Relaxed surfaces of Y7In3O2 (Cmmm)

Miller indices refer to the conventional cell with roughly a = 4.9 Å, b = 24.2 Å, c = 4.7 Å. A slab's termination, or an adsorbate's site, needn't be the most stable one. Unless it was free, the lattice is the bulk crystal's, which may come from another functional.

A (010) slab (3 In, 2 O and 7 Y atoms), relaxed in RPBE:
12
Lattice="4.7104 0 0 0 4.8789 0 0 0 25.2232" pbc="T T F"
Y 0 0 7.689
In 2.355 2.439 7.89
O 0 0 10.12
Y 2.355 0 10.142
Y 0 2.439 10.161
Y 0 0 12.612
In 2.355 2.439 12.612
O 0 0 15.103
Y 2.355 0 15.082
Y 0 2.439 15.062
In 2.355 2.439 17.334
Y 0 0 17.534

A (010) slab with N added as an adsorbate (6 In, 1 N, 4 O and 14 Y atoms), relaxed in RPBE with the first 14 atoms held:
25
Lattice="4.7104 4.8789 0 -4.7104 4.8789 0 0 0 25.2232" pbc="T T F"
Y 0 0 6.439
Y 0 4.879 6.439
In -2.355 2.439 6.64
In 2.355 2.439 6.64
O 0 0 8.87
Y 0 2.439 8.911
Y -2.355 4.879 8.892
O 0 4.879 8.87
Y 2.355 4.879 8.892
Y 0 7.318 8.911
Y 0 0 11.362
In -2.355 2.439 11.362
In 2.355 2.439 11.362
Y 0 4.879 11.362
Y -0.109 2.45 13.792
Y 0.109 7.329 13.792
Y 2.355 4.767 13.885
O -4.696 4.892 13.868
O -0.014 4.892 13.868
Y -2.355 4.987 13.915
In 2.355 2.629 16.106
In 2.355 7.145 16.095
N -2.355 5.146 16.215
Y -4.504 4.891 16.409
Y -0.207 4.891 16.409

A (010) slab with N added as an adsorbate (6 In, 1 N, 4 O and 14 Y atoms), relaxed in RPBE with the first 14 atoms held:
25
Lattice="4.7104 4.8789 0 -4.7104 4.8789 0 0 0 25.2232" pbc="T T F"
Y 0 0 6.439
Y 0 4.879 6.439
In -2.355 2.439 6.64
In 2.355 2.439 6.64
O 0 0 8.87
Y 0 2.439 8.911
Y -2.355 4.879 8.892
O 0 4.879 8.87
Y 2.355 4.879 8.892
Y 0 7.318 8.911
Y 0 0 11.362
In -2.355 2.439 11.362
In 2.355 2.439 11.362
Y 0 4.879 11.362
Y -2.356 4.878 13.787
Y 2.355 4.879 13.787
Y -0.001 7.318 13.832
O -0.001 0.026 13.878
Y -0.001 2.439 13.869
O -0.001 4.852 13.878
In -2.165 7.318 16.135
In 2.166 7.318 16.136
N 0 2.439 16.168
Y 0 0.254 16.388
Y 0 4.625 16.388
